Relaxed crystal structures

NaGdNiH6 (F-43m), relaxed in r2SCAN:
{"group": "F-43m", "cell": {"a": 6.877}, "sites": [["Na", "4a", 0, 0, 0], ["Gd", "4b", 0.5, 0.5, 0.5], ["Ni", "4c", 0.25, 0.25, 0.25], ["H", "24g", 0.0128, 0.25, 0.25]]}

Li2NiIrH6 (Fm-3m), relaxed in r2SCAN:
{"group": "Fm-3m", "cell": {"a": 6.67}, "sites": [["Li", "8c", 0.25, 0.25, 0.25], ["Ir", "4a", 0, 0, 0], ["Ni", "4b", 0.5, 0.5, 0.5], ["H", "24e", 0.254, 0, 0]]}

Na2NiIrH6 (Fm-3m), relaxed in r2SCAN:
{"group": "Fm-3m", "cell": {"a": 6.965}, "sites": [["Na", "8c", 0.25, 0.25, 0.25], ["Ir", "4a", 0, 0, 0], ["Ni", "4b", 0.5, 0.5, 0.5], ["H", "24e", 0.2471, 0, 0]]}

NiIrH6 (P-1), relaxed in r2SCAN:
{"group": "P-1", "cell": {"a": 4.37, "b": 4.389, "c": 12.427, "alpha": 87.21, "beta": 89.98, "gamma": 64.87}, "sites": [["Ni", "2i", 0.0684, 0.1, 0.3923], ["Ni", "2i", 0.3284, 0.2901, 0.1387], ["Ir", "1a", 0, 0, 0], ["Ir", "1h", 0.5, 0.5, 0.5], ["Ir", "2i", 0.3529, 0.297, 0.7175], ["H", "2i", 0.003, 0.5152, 0.2183], ["H", "2i", 0.0645, 0.1319, 0.1175], ["H", "2i", 0.0834, 0.7809, 0.481], ["H", "2i", 0.1199, 0.1149, 0.6722], ["H", "2i", 0.1404, 0.5994, 0.0545], ["H", "2i", 0.274, 0.3167, 0.4408], ["H", "2i", 0.2761, 0.0527, 0.2708], ["H", "2i", 0.3286, 0.0952, 0.8286], ["H", "2i", 0.347, 0.6453, 0.6341], ["H", "2i", 0.4084, 0.8272, 0.9599], ["H", "2i", 0.4908, 0.4994, 0.8088], ["H", "2i", 0.4921, 0.1629, 0.5866]]}

CoIrH6 (R-3), no spin, relaxed in r2SCAN:
{"group": "R-3", "cell": {"a": 4.081, "c": 10.534}, "sites": [["Ir", "3a", 0, 0, 0], ["Co", "3b", 0, 0, 0.5], ["H", "18f", 0.6701, -0.0123, 0.2476]]}

ScNiOsH6 (F-43m), relaxed in r2SCAN:
{"group": "F-43m", "cell": {"a": 6.553}, "sites": [["Sc", "4a", 0, 0, 0], ["Ni", "4b", 0.5, 0.5, 0.5], ["Os", "4c", 0.25, 0.25, 0.25], ["H", "24g", -0.0078, 0.25, 0.25]]}

LuNiOsH6 (R3m), relaxed in r2SCAN:
{"group": "R3m", "cell": {"a": 4.761, "c": 12.146}, "sites": [["Lu", "3a", 0, 0, 0], ["Ni", "3a", 0, 0, 0.4198], ["Os", "3a", 0, 0, 0.7605], ["H", "9b", 0.1689, 0.8311, 0.3355], ["H", "9b", 0.1655, 0.8345, 0.8403]]}

Ta4NiH5 (I-4m2), relaxed in r2SCAN:
{"group": "I-4m2", "cell": {"a": 2.956, "c": 21.848}, "sites": [["Ni", "2a", 0, 0, 0], ["Ta", "4e", 0, 0, 0.4245], ["Ta", "4e", 0, 0, 0.1949], ["H", "4f", 0, 0.5, 0.1355], ["H", "4f", 0, 0.5, 0.8658], ["H", "2c", 0, 0.5, 0.25]]}

Mg2NiH4 (I-42m), relaxed in r2SCAN:
{"group": "I-42m", "cell": {"a": 4.499, "c": 6.82}, "sites": [["Ni", "2a", 0, 0, 0], ["Mg", "4d", 0, 0.5, 0.25], ["H", "8i", 0.2239, 0.2239, 0.0867]]}
